Relaxed structures from a DFT study of interstitial O near the interface of HfO2/SiO2 on Si(001)

They can include metastable forms and reference structures, such as a clean host or a free molecule. Learned potentials proposed many of the starting structures, and made any amorphous part.

A periodic cell (H4Hf33O131Si122, charge -1, net moment 1 μB), relaxed in r2SCAN:
290
Lattice="10.8885 0 0 0 10.8885 0 1.0762 -0.3654 37.9438" pbc="T T T"
O 2.867 2.709 0.103
O 8.334 8.086 0.162
Si 4.043 3.836 0.288
Si 9.47 9.248 0.267
Si 1.607 1.716 0.415
Si 2.017 7.032 0.381
Si 4.118 9.362 0.418
Si 7.213 6.954 0.498
Si 7.522 1.777 0.574
Si 9.192 3.55 0.608
Si 0.253 8.127 1.539
Si 2.837 0.029 1.603
Si 5.683 2.758 1.645
Si 8.494 -0.004 1.712
Si 3.038 5.441 1.718
Si 5.647 8.173 1.743
Si 8.317 5.362 1.788
Si 0.117 2.74 1.851
Si 4.283 1.354 2.968
Si 9.796 6.768 2.991
Si 1.542 9.51 2.991
Si 7.049 9.547 3.049
Si 1.574 4.133 3.071
Si 4.355 6.78 3.127
Si 9.799 1.266 3.191
Si 6.935 4.078 3.15
Si 5.641 0.004 4.371
Si 2.943 2.712 4.363
Si 8.359 2.68 4.416
Si 0.225 5.466 4.431
Si 8.419 8.136 4.357
Si 2.921 8.167 4.369
Si 5.655 5.437 4.518
Si 0.273 10.807 4.481
Si 4.295 9.515 5.748
Si 1.626 1.343 5.773
Si 6.997 1.339 5.766
Si 4.264 4.053 5.79
Si 9.743 4.059 5.758
Si 1.58 6.823 5.769
Si 7.074 6.798 5.785
Si 9.753 9.465 5.782
Si 2.965 -0.011 7.138
Si 8.376 -0.034 7.08
Si 0.23 2.697 7.098
Si 5.652 2.701 7.112
Si 2.921 5.445 7.107
Si 8.408 5.417 7.139
Si 0.219 8.129 7.147
Si 5.67 8.147 7.096
Si 9.738 1.328 8.441
Si 4.328 1.353 8.499
Si 1.573 4.085 8.462
Si 7.014 4.052 8.474
Si 4.302 6.782 8.468
Si 9.756 6.774 8.52
Si 1.586 9.499 8.482
Si 7.044 9.492 8.45
Si 5.705 -0.044 9.795
Si 11.07 -0.05 9.801
Si 8.372 2.671 9.803
Si 2.966 2.762 9.801
Si 5.658 5.419 9.824
Si 2.96 8.148 9.833
Si 8.375 8.144 9.844
Si 11.114 5.408 9.857
Si 1.575 1.359 11.043
Si 7.067 1.26 11.184
Si 9.698 4.046 11.165
Si 4.336 4.076 11.239
Si 1.6 6.784 11.201
Si 6.988 6.793 11.194
Si 4.364 9.511 11.168
Si 9.723 9.495 11.237
Si 2.981 0.07 12.371
Si 11.081 2.631 12.408
Si 5.71 2.608 12.507
Si 8.347 5.435 12.526
Si 2.986 5.488 12.593
Si 11.113 8.133 12.562
Si 5.686 8.166 12.605
Si 8.357 -0.077 12.662
Si 1.54 4.023 13.695
Si 1.663 9.6 13.713
Si 7.118 3.901 13.847
Si 4.303 1.309 13.89
Si 9.834 1.269 13.906
Si 9.716 6.78 13.919
Si 4.196 6.985 14.027
Si 7.006 9.469 14.123
O 6.027 4.507 14.93
Si 0.604 0.179 15.146
Si 2.662 2.525 15.052
Si 10.934 5.15 15.052
Si 8.779 2.893 15.159
Si 3.256 8.817 15.203
Si 5.102 10.404 15.21
Si 8.216 7.832 15.437
Si 5.636 5.964 15.507
O 1.625 1.377 15.603
O 9.857 4.04 15.68
O 7.018 6.775 15.777
H 0.832 5.783 16.136
O 3.065 3.35 16.41
O 8.111 2.228 16.505
H 5.385 -0.048 16.609
O 11.212 10.272 16.564
O 2.494 8.675 16.691
O 8.894 8.107 16.93
O 4.953 5.749 16.964
Si 1.282 9.375 17.533
O 6.42 3.697 17.835
Si 2.566 3.385 17.947
Si 7.776 2.809 17.975
O 10.022 5.935 17.971
O 1.033 3.966 18.072
Si 5.236 4.75 18.189
Si 9.772 7.524 18.168
O 11.209 8.264 18.218
O 9.161 3.522 18.491
O 2.652 1.895 18.552
Si 10.467 4.51 18.619
O 3.777 4.207 18.684
O 1.943 10.26 18.726
O 7.336 1.629 18.983
O 5.894 5.596 19.401
Si 2.049 0.774 19.526
O 8.99 7.756 19.613
O 11.443 1.307 19.906
O 6.636 10.147 19.986
Si 7.481 0.642 20.241
O 10.692 4.763 20.198
O 9.083 0.356 20.402
O 2.915 0.622 20.884
Si 6.37 5.207 20.887
Si 10.358 1.082 21.053
O 7.82 4.562 21.142
Si 9.194 8.021 21.203
Hf 5.998 8.848 21.304
O 5.283 4.159 21.515
O 6.372 6.693 21.568
O 10.372 8.981 21.551
O 7.046 1.275 21.657
O 3.263 5.79 21.681
Hf 9.725 4.511 21.828
O 10.025 2.464 21.913
O 4.151 8.269 21.904
O 7.857 8.615 22.034
O 9.319 6.625 22.085
O 2.826 3.182 22.199
Si 3.874 4.395 22.23
O 1.55 7.726 22.153
O 10.978 0.304 22.34
Si 3.014 7.218 22.381
O 5.397 10.307 22.581
Hf 3.131 1.066 22.794
Hf 0.677 9.262 23.113
O 11.288 4.856 23.157
Hf 7.582 6.676 23.349
O 2.565 9.99 23.288
Hf 6.567 0.891 23.541
O 4.885 1.989 23.597
O 1.565 1.832 23.735
O 6.466 5.048 23.84
O 3.82 4.635 23.883
Hf 10.415 1.564 23.964
O 8.394 2.017 24.014
O 8.854 4.907 23.97
O 3.342 7.241 24.056
O 5.879 7.654 24.076
Hf 4.434 9.225 24.129
Hf 1.826 3.851 24.189
Hf 10.423 6.067 24.748
O 11.459 7.859 24.657
O 10.622 10.625 24.74
O 8.729 7.495 24.805
O 6.21 10.185 24.898
Hf 7.497 3.643 25.024
Hf 5.036 5.959 25.002
O 3.704 0.361 25.062
O 10.986 3.1 25.268
O 1.37 5.509 25.482
O 6.57 1.705 25.555
Hf 4.533 2.227 25.73
O 2.703 3.029 25.908
O 5.579 4.041 25.943
Hf 2.15 7.346 26.015
O 3.709 8.801 26.034
O 6.696 6.295 26.341
O 3.751 6.055 26.519
O 8.591 9.798 26.536
O 9.782 6.023 26.622
Hf 6.805 -0.218 26.765
Hf 8.289 7.614 26.8
Hf 10.513 10.443 26.795
O 1.445 0.796 26.853
O 7.989 3.783 26.917
O 1.271 9.141 26.874
Hf 3.011 10.498 26.911
O 9.914 1.475 27.039
Hf 0.928 2.735 27.169
O 4.684 0.908 27.355
O 6.481 8.841 27.563
Hf 6.502 4.936 27.908
O 9.96 7.971 28.034
O 1.939 6.931 28.077
O 7.257 1.157 28.198
O 10.38 3.935 28.209
O 2.231 3.815 28.322
Hf 8.868 2.516 28.388
O 4.897 3.687 28.463
Hf 3.368 5.495 28.502
O 8.014 6.194 28.564
Hf 9.946 5.874 28.764
O 5.215 6.409 28.856
O 2.763 9.745 28.873
O 10.614 10.357 28.878
Hf 0.825 8.532 28.986
Hf 5.59 1.9 29.216
O 0.917 1.889 29.348
O 7.293 3.491 29.413
Hf 5.753 8.35 29.396
O 5.403 10.509 29.668
O 3.717 1.527 29.895
O 11.066 6.951 30.115
Hf 2.349 2.991 30.205
O 9.274 1.899 30.277
O 2.897 5.129 30.384
O 7.368 8.219 30.371
Hf 3.598 10.384 30.53
Hf 10.893 0.508 30.592
O 9.532 4.683 30.745
O 4.393 8.491 30.891
O 0.909 9.377 30.891
O 5.842 2.518 31.242
Hf 7.922 3.261 31.408
O 1.934 0.872 31.603
O 1.046 3.701 31.657
Si 7.702 8.414 31.941
Si 10.568 4.517 31.967
O 3.496 3.394 32.071
O 7.06 4.943 32.074
O 9.164 7.852 32.193
Hf 11.157 7.883 32.153
O 9.871 0.106 32.275
O 2.387 7.225 32.26
O 7.455 9.963 32.309
Si 4.822 2.609 32.519
Hf 2.507 5.197 32.471
O 7.797 1.714 32.621
O 11.228 5.828 32.626
O 3.192 9.847 32.699
O 6.493 7.602 32.759
Si 8.399 0.256 32.925
O 4.248 1.12 32.866
O 4.715 5.957 32.943
Si 2.732 0.486 32.996
Hf 4.043 7.964 32.971
O 9.746 3.602 33.063
Si 6.365 5.949 33.099
O 5.434 3.317 33.85
O 11.177 8.731 33.935
O 1.909 0.784 34.312
O 2.435 5.205 34.423
O 8.253 0.071 34.543
O 7.175 5.841 34.507
Si 9.971 3.441 34.734
O 3.401 7.622 34.816
O 11.499 2.886 35.057
O 8.773 2.511 35.245
O 9.243 7.468 35.229
O 3.476 2.54 35.31
O 9.626 4.918 35.274
Si 1.946 1.958 35.449
Si 5.105 2.796 35.385
Si 10.738 8.141 35.37
O 6.189 1.564 35.513
Si 8.472 6.063 35.481
Si 2.43 6.455 35.453
Si 7.802 1.24 35.569
O 11.807 6.976 35.709
O 5.437 3.803 36.618
O 10.804 9.218 36.607
O 1.86 1.261 36.903
O 2.855 5.883 36.907
O 7.852 5.988 36.974
O 8.158 0.774 37.058
H 5.845 9.565 37.147
H 10.741 3.6 37.213
O 4.117 7.859 37.868

A periodic cell (H4Hf33O131Si122), relaxed in r2SCAN:
290
Lattice="10.8885 0 0 0 10.8885 0 1.0762 -0.3654 37.9438" pbc="T T T"
O 2.821 2.776 0.12
O 8.278 8.161 0.164
Si 9.435 9.303 0.229
Si 4.01 3.89 0.258
Si 1.567 1.77 0.395
Si 1.975 7.081 0.352
Si 4.066 9.428 0.38
Si 7.487 1.832 0.542
Si 7.172 7.007 0.46
Si 9.153 3.617 0.571
Si 0.208 8.181 1.51
Si 2.796 0.091 1.585
Si 5.645 2.814 1.619
Si 8.458 0.056 1.685
Si 3.001 5.501 1.691
Si 5.597 8.234 1.7
Si 0.069 2.805 1.822
Si 8.278 5.424 1.762
Si 4.235 1.421 2.945
Si 1.523 4.204 3.037
Si 9.745 6.837 2.966
Si 1.489 9.574 2.962
Si 6.994 9.615 3.007
Si 6.89 4.147 3.12
Si 4.303 6.852 3.092
Si 9.746 1.34 3.164
Si 5.588 0.069 4.349
Si 2.887 2.783 4.341
Si 2.869 8.236 4.35
Si 8.358 8.21 4.333
Si 8.305 2.751 4.406
Si 0.173 5.534 4.407
Si 0.216 -0.009 4.458
Si 5.601 5.51 4.49
Si 6.932 1.411 5.749
Si 9.683 4.14 5.74
Si 1.52 6.897 5.747
Si 4.234 9.593 5.728
Si 1.558 1.421 5.75
Si 4.208 4.129 5.763
Si 7 6.883 5.761
Si 9.685 9.547 5.758
Si 8.312 0.046 7.078
Si 2.897 0.07 7.124
Si 5.582 2.775 7.108
Si 11.05 2.774 7.094
Si 2.866 5.524 7.09
Si 8.325 5.495 7.117
Si 5.607 8.239 7.099
Si 11.039 8.209 7.128
Si 9.662 1.411 8.445
Si 1.513 4.169 8.437
Si 4.252 1.429 8.496
Si 6.942 4.128 8.467
Si 4.237 6.863 8.457
Si 9.661 6.863 8.481
Si 1.509 9.589 8.464
Si 6.968 9.6 8.462
Si 10.994 0.034 9.809
Si 5.632 0.068 9.836
Si 8.288 2.749 9.825
Si 2.888 2.842 9.803
Si 5.59 5.498 9.825
Si 11.015 5.488 9.796
Si 2.885 8.238 9.816
Si 8.301 8.239 9.841
Si 1.491 1.449 11.053
Si 9.648 4.13 11.145
Si 1.449 6.896 11.118
Si 4.24 4.176 11.234
Si 6.927 6.875 11.184
Si 4.289 9.583 11.173
Si 9.622 9.604 11.248
Si 6.958 1.401 11.262
Si 2.915 0.162 12.363
Si 10.983 2.702 12.442
Si 8.332 5.539 12.496
Si 2.796 5.586 12.477
Si 11.027 8.241 12.549
Si 5.609 2.786 12.613
Si 5.606 8.21 12.617
Si 8.247 0.009 12.709
Si 1.469 4.098 13.693
Si 1.575 9.71 13.689
Si 4.229 1.371 13.908
Si 7.077 4.128 13.886
Si 9.68 6.864 13.924
Si 3.979 7.042 13.907
Si 9.71 1.364 13.963
Si 6.927 9.496 14.163
O 4.593 5.953 14.963
Si 2.588 2.585 15.052
Si 10.891 5.235 15.07
Si 0.507 0.253 15.164
Si 8.676 3.037 15.203
Si 3.163 8.874 15.157
Si 5.017 10.448 15.22
Si 6.05 5.484 15.454
Si 8.175 7.846 15.484
O 1.519 1.464 15.597
O 9.8 4.143 15.693
O 6.978 6.774 15.77
H 0.789 5.872 16.149
O 3.048 3.38 16.394
O 7.952 2.434 16.537
H 5.273 -0.009 16.625
O 2.406 8.666 16.625
O 11.157 10.302 16.559
O 5.744 4.753 16.84
O 8.856 8.056 16.977
Si 1.235 9.382 17.509
Si 2.613 3.387 17.951
O 10.025 5.897 18.03
Si 7.937 2.59 18.147
O 1.105 4.013 18.096
Si 9.765 7.489 18.212
O 11.184 8.263 18.199
Si 5.464 4.366 18.353
O 2.658 1.884 18.52
O 9.292 3.42 18.537
O 6.485 3.14 18.638
O 3.877 4.158 18.656
Si 10.531 4.487 18.68
O 1.96 10.248 18.666
O 7.913 1.144 18.837
O 6.016 5.502 19.368
Si 2.067 0.75 19.492
O 9.036 7.732 19.671
O 11.44 1.238 19.865
O 6.772 9.963 19.987
O 10.766 4.734 20.25
Si 7.656 0.423 20.258
O 9.193 0.127 20.723
O 2.945 0.587 20.834
Si 6.458 5.114 20.884
Si 10.485 0.981 21.121
O 7.9 4.465 21.171
Si 9.257 7.959 21.268
Hf 6.07 8.717 21.32
O 7.051 1.221 21.526
O 5.336 4.089 21.492
O 6.45 6.597 21.563
O 10.43 8.914 21.646
O 3.321 5.715 21.689
O 10.142 2.379 21.95
Hf 9.793 4.431 21.876
O 4.211 8.184 21.888
O 9.386 6.542 22.107
O 7.917 8.52 22.101
O 2.86 3.122 22.174
Si 3.93 4.314 22.221
O 1.616 7.654 22.172
O 11.26 0.27 22.357
Si 3.08 7.144 22.39
O 5.495 10.211 22.552
Hf 3.132 1.01 22.761
Hf 0.775 9.196 23.15
O 11.357 4.811 23.182
O 2.676 9.916 23.281
Hf 6.619 0.846 23.449
Hf 7.649 6.604 23.37
O 4.91 1.895 23.531
O 1.655 1.81 23.811
O 6.525 4.972 23.845
O 3.895 4.539 23.882
Hf 10.501 1.518 23.994
O 8.461 1.946 23.973
O 8.922 4.842 23.985
O 3.414 7.166 24.063
O 5.942 7.588 24.064
Hf 4.513 9.174 24.129
Hf 1.894 3.819 24.219
O 11.531 7.802 24.686
O 10.684 10.567 24.734
Hf 10.486 6.015 24.769
O 8.797 7.437 24.813
O 6.267 10.157 24.863
Hf 7.553 3.571 25.022
Hf 5.092 5.896 25.002
O 3.748 0.317 25.07
O 11.029 3.063 25.283
O 6.612 1.667 25.49
O 1.43 5.459 25.512
Hf 4.574 2.177 25.682
O 2.761 2.998 25.943
O 5.635 3.987 25.956
Hf 2.221 7.303 26.034
O 3.769 8.763 26.033
O 6.744 6.264 26.334
O 3.817 6.005 26.527
O 8.644 9.753 26.516
O 9.832 5.977 26.636
Hf 6.87 -0.246 26.724
Hf 8.341 7.577 26.799
Hf 10.564 10.396 26.797
O 1.486 0.759 26.854
O 8.038 3.743 26.912
O 1.331 9.107 26.876
Hf 3.063 10.468 26.903
O 9.949 1.428 27.024
Hf 0.979 2.699 27.183
O 4.727 0.909 27.342
O 6.52 8.832 27.547
Hf 6.548 4.907 27.9
O 10.018 7.943 28.021
O 2.006 6.904 28.089
O 7.289 1.13 28.168
O 10.419 3.894 28.215
O 2.261 3.794 28.341
Hf 8.909 2.474 28.374
O 4.93 3.694 28.488
Hf 3.433 5.457 28.514
O 8.061 6.166 28.559
Hf 9.99 5.837 28.762
O 5.269 6.398 28.857
O 2.81 9.719 28.873
O 10.654 10.325 28.875
Hf 0.879 8.501 28.982
Hf 5.619 1.874 29.192
O 0.948 1.856 29.345
O 7.328 3.452 29.398
Hf 5.786 8.343 29.378
O 5.436 10.504 29.665
O 3.747 1.512 29.889
O 11.105 6.927 30.115
Hf 2.373 2.966 30.211
O 9.3 1.868 30.274
O 2.931 5.112 30.395
O 7.405 8.221 30.35
Hf 3.633 10.374 30.524
Hf 10.92 0.481 30.587
O 9.555 4.664 30.734
O 4.432 8.482 30.889
O 0.943 9.358 30.887
O 5.866 2.5 31.232
Hf 7.944 3.238 31.388
O 1.962 0.861 31.599
O 1.065 3.687 31.658
Si 7.727 8.4 31.923
Si 10.588 4.506 31.957
O 3.51 3.373 32.075
O 7.079 4.922 32.056
Hf 11.178 7.865 32.133
O 9.185 7.831 32.184
O 9.896 0.087 32.277
O 2.407 7.212 32.252
O 7.478 9.944 32.312
Si 4.846 2.595 32.504
Hf 2.527 5.184 32.462
O 7.82 1.701 32.62
O 11.246 5.814 32.625
O 6.512 7.583 32.731
O 3.218 9.837 32.699
Si 8.421 0.242 32.918
O 4.274 1.111 32.879
O 4.73 5.942 32.935
Hf 4.068 7.954 32.948
Si 2.757 0.475 32.991
O 9.755 3.599 33.054
Si 6.381 5.933 33.071
O 5.449 3.319 33.836
O 11.195 8.735 33.914
O 1.924 0.784 34.303
O 2.439 5.207 34.423
O 8.262 0.071 34.542
O 7.187 5.834 34.485
Si 9.973 3.448 34.715
O 3.42 7.625 34.806
O 11.499 2.893 35.048
O 8.775 2.523 35.243
O 9.253 7.477 35.219
O 3.479 2.547 35.31
O 9.633 4.924 35.269
Si 10.747 8.155 35.343
Si 1.946 1.968 35.422
Si 5.105 2.807 35.361
Si 2.437 6.47 35.43
Si 7.801 1.252 35.543
O 6.187 1.578 35.513
Si 8.48 6.071 35.451
O 11.819 7.003 35.716
O 5.423 3.824 36.598
O 10.786 9.246 36.578
O 1.839 1.288 36.889
O 2.852 5.905 36.899
O 7.846 6.016 36.947
O 8.141 0.797 37.046
H 5.784 9.636 37.11
H 10.72 3.671 37.186
O 4.053 7.931 37.856

A periodic cell (H4Hf33O131Si122), relaxed in r2SCAN:
290
Lattice="10.8885 0 0 0 10.8885 0 1.0762 -0.3654 37.9438" pbc="T T T"
O 2.874 2.71 0.121
O 8.337 8.092 0.177
Si 9.479 9.25 0.244
Si 4.052 3.837 0.267
Si 1.61 1.716 0.397
Si 2.022 7.028 0.354
Si 4.124 9.365 0.392
Si 7.53 1.777 0.543
Si 7.217 6.952 0.476
Si 9.203 3.556 0.58
Si 0.261 8.126 1.518
Si 2.845 0.029 1.585
Si 5.694 2.757 1.626
Si 8.502 -0.001 1.692
Si 3.046 5.442 1.699
Si 5.651 8.175 1.722
Si 0.12 2.744 1.834
Si 8.327 5.362 1.77
Si 4.293 1.353 2.949
Si 1.582 4.135 3.05
Si 9.805 6.769 2.971
Si 1.551 9.507 2.972
Si 7.054 9.55 3.025
Si 6.949 4.075 3.131
Si 4.362 6.78 3.106
Si 9.804 1.27 3.172
Si 8.424 8.139 4.343
Si 5.648 0.002 4.36
Si 2.951 2.712 4.35
Si 8.369 2.68 4.417
Si 0.233 5.466 4.418
Si 2.93 8.165 4.363
Si 5.666 5.435 4.503
Si 0.278 10.809 4.467
Si 4.305 9.515 5.739
Si 1.631 1.343 5.761
Si 7.001 1.336 5.759
Si 4.272 4.054 5.778
Si 9.755 4.062 5.752
Si 1.586 6.821 5.762
Si 7.08 6.798 5.772
Si 9.757 9.468 5.77
Si 2.971 -0.011 7.138
Si 8.383 -0.035 7.086
Si 0.24 2.697 7.103
Si 5.657 2.703 7.115
Si 2.929 5.444 7.111
Si 8.415 5.419 7.141
Si 0.223 8.132 7.146
Si 5.68 8.146 7.099
Si 9.746 1.326 8.446
Si 4.335 1.352 8.501
Si 1.583 4.085 8.467
Si 7.021 4.053 8.477
Si 4.311 6.78 8.472
Si 9.764 6.774 8.522
Si 1.591 9.5 8.483
Si 7.051 9.491 8.456
Si 11.078 -0.051 9.816
Si 5.711 -0.045 9.807
Si 8.379 2.67 9.817
Si 2.974 2.76 9.818
Si 5.668 5.418 9.84
Si 2.966 8.148 9.844
Si 11.123 5.408 9.869
Si 8.383 8.144 9.86
Si 1.582 1.357 11.058
Si 7.074 1.257 11.197
Si 9.707 4.046 11.177
Si 1.609 6.782 11.213
Si 6.995 6.793 11.21
Si 4.369 9.511 11.179
Si 4.346 4.074 11.255
Si 9.733 9.492 11.253
Si 2.989 0.069 12.392
Si 11.087 2.631 12.429
Si 5.718 2.602 12.526
Si 8.357 5.434 12.547
Si 2.995 5.488 12.612
Si 11.124 8.13 12.581
Si 5.691 8.167 12.624
Si 8.364 -0.08 12.681
Si 1.549 4.022 13.711
Si 1.67 9.599 13.73
Si 4.313 1.305 13.911
Si 9.838 1.267 13.923
Si 7.125 3.897 13.864
Si 9.728 6.778 13.937
Si 4.202 6.987 14.045
Si 7.012 9.466 14.143
O 6.014 4.503 14.922
Si 2.669 2.525 15.072
Si 10.946 5.15 15.075
Si 0.607 0.175 15.164
Si 8.784 2.891 15.179
Si 3.26 8.817 15.223
Si 5.111 10.401 15.235
Si 5.64 5.956 15.521
Si 8.224 7.827 15.456
O 1.63 1.373 15.605
O 9.867 4.037 15.682
O 7.031 6.757 15.765
H 0.85 5.783 16.152
O 3.068 3.354 16.419
O 8.113 2.222 16.514
H 5.397 -0.046 16.63
O 11.215 10.262 16.57
O 2.494 8.668 16.699
O 8.897 8.102 16.939
O 4.956 5.747 16.971
Si 1.284 9.369 17.551
O 6.424 3.697 17.825
Si 7.777 2.806 17.989
Si 2.569 3.384 17.964
O 10.025 5.927 17.964
O 1.036 3.964 18.071
Si 5.243 4.747 18.202
Si 9.775 7.513 18.183
O 11.212 8.254 18.221
O 2.659 1.888 18.549
O 9.166 3.517 18.489
Si 10.471 4.506 18.631
O 3.783 4.206 18.691
O 1.95 10.258 18.727
O 7.329 1.626 18.985
O 5.907 5.595 19.401
Si 2.058 0.773 19.535
O 8.989 7.745 19.616
O 11.451 1.306 19.904
O 6.643 10.139 19.98
Si 7.487 0.632 20.242
O 10.698 4.767 20.201
O 9.091 0.356 20.383
O 2.928 0.616 20.884
Si 6.381 5.205 20.891
Si 10.361 1.079 21.049
O 7.829 4.555 21.133
Si 9.198 8.019 21.208
Hf 6.003 8.846 21.309
O 5.291 4.156 21.509
O 10.383 8.977 21.535
O 6.384 6.692 21.566
O 7.059 1.264 21.658
O 3.27 5.784 21.674
Hf 9.728 4.506 21.836
O 10.029 2.461 21.906
O 4.157 8.263 21.894
O 7.865 8.617 22.037
O 9.324 6.622 22.086
O 1.557 7.721 22.144
O 2.836 3.174 22.193
Si 3.882 4.389 22.226
O 10.977 0.299 22.335
Si 3.021 7.213 22.374
O 5.396 10.308 22.579
Hf 3.142 1.061 22.8
Hf 0.683 9.256 23.106
O 11.296 4.853 23.153
O 2.569 9.984 23.283
Hf 7.589 6.677 23.353
Hf 6.574 0.886 23.544
O 4.895 1.989 23.597
O 1.57 1.827 23.729
O 6.474 5.046 23.833
O 3.827 4.631 23.878
Hf 10.42 1.558 23.962
O 8.4 2.014 24.01
O 8.862 4.902 23.964
O 3.348 7.237 24.049
O 5.885 7.652 24.071
Hf 4.438 9.22 24.126
Hf 1.834 3.846 24.184
O 11.467 7.853 24.649
Hf 10.431 6.062 24.745
O 10.629 10.618 24.734
O 8.74 7.493 24.804
O 6.216 10.179 24.894
Hf 7.503 3.639 25.019
Hf 5.042 5.955 24.996
O 3.709 0.359 25.053
O 10.992 3.097 25.261
O 1.378 5.504 25.478
O 6.579 1.7 25.555
Hf 4.541 2.225 25.728
O 2.709 3.023 25.902
O 5.586 4.037 25.937
Hf 2.156 7.342 26.008
O 3.714 8.797 26.029
O 6.705 6.289 26.333
O 3.758 6.051 26.513
O 8.597 9.792 26.532
O 9.788 6.016 26.618
Hf 6.811 -0.226 26.761
O 1.449 0.792 26.847
Hf 8.295 7.61 26.796
Hf 10.518 10.438 26.787
O 7.995 3.777 26.912
O 1.275 9.136 26.867
Hf 3.016 10.495 26.902
O 9.919 1.471 27.03
Hf 0.932 2.731 27.159
O 4.689 0.903 27.351
O 6.49 8.831 27.556
Hf 6.507 4.931 27.9
O 9.966 7.964 28.029
O 1.942 6.923 28.071
O 7.263 1.148 28.194
O 10.386 3.928 28.205
O 2.237 3.808 28.317
Hf 8.873 2.509 28.378
O 4.901 3.677 28.453
Hf 3.372 5.489 28.491
O 8.02 6.186 28.559
Hf 9.951 5.868 28.755
O 5.219 6.4 28.85
O 2.768 9.736 28.863
O 10.619 10.351 28.871
Hf 0.831 8.527 28.975
Hf 5.595 1.892 29.205
O 0.923 1.882 29.344
O 7.296 3.482 29.406
Hf 5.76 8.341 29.387
O 5.405 10.496 29.658
O 3.724 1.518 29.893
O 11.07 6.948 30.113
Hf 2.356 2.983 30.195
O 9.277 1.893 30.272
O 2.903 5.124 30.378
O 7.376 8.211 30.364
Hf 3.601 10.373 30.518
Hf 10.898 0.503 30.581
O 9.535 4.675 30.74
O 4.399 8.481 30.886
O 0.921 9.372 30.883
O 5.85 2.507 31.236
Hf 7.927 3.252 31.394
O 1.941 0.866 31.6
O 1.054 3.697 31.65
Si 7.707 8.411 31.932
Si 10.575 4.511 31.957
O 3.502 3.389 32.065
O 7.068 4.935 32.069
Hf 11.162 7.875 32.133
O 9.169 7.852 32.195
O 9.878 0.097 32.268
O 2.392 7.219 32.254
O 7.456 9.96 32.3
Si 4.828 2.603 32.508
Hf 2.512 5.192 32.454
O 7.807 1.713 32.626
O 11.233 5.822 32.621
O 3.204 9.842 32.695
O 6.499 7.597 32.753
Si 8.405 0.251 32.911
O 4.254 1.12 32.877
O 4.721 5.95 32.938
Si 2.74 0.48 32.987
Hf 4.051 7.959 32.954
O 9.758 3.595 33.059
Si 6.371 5.944 33.086
O 5.441 3.314 33.841
O 11.195 8.721 33.925
O 1.918 0.778 34.308
O 2.435 5.196 34.414
O 8.261 0.061 34.534
O 7.182 5.836 34.498
Si 9.98 3.436 34.72
O 3.411 7.616 34.812
O 11.506 2.883 35.06
O 8.787 2.506 35.249
O 9.255 7.463 35.232
O 3.485 2.536 35.32
O 9.635 4.91 35.274
Si 1.954 1.956 35.434
Si 5.113 2.792 35.367
Si 2.439 6.449 35.433
Si 10.753 8.133 35.353
Si 7.811 1.235 35.547
O 6.198 1.563 35.513
Si 8.482 6.056 35.462
O 11.82 6.975 35.723
O 5.444 3.798 36.608
O 10.808 9.217 36.594
O 1.864 1.262 36.896
O 2.869 5.873 36.893
O 8.162 0.764 37.043
O 7.861 5.985 36.962
H 5.852 9.568 37.125
H 10.769 3.614 37.197
O 4.12 7.862 37.862
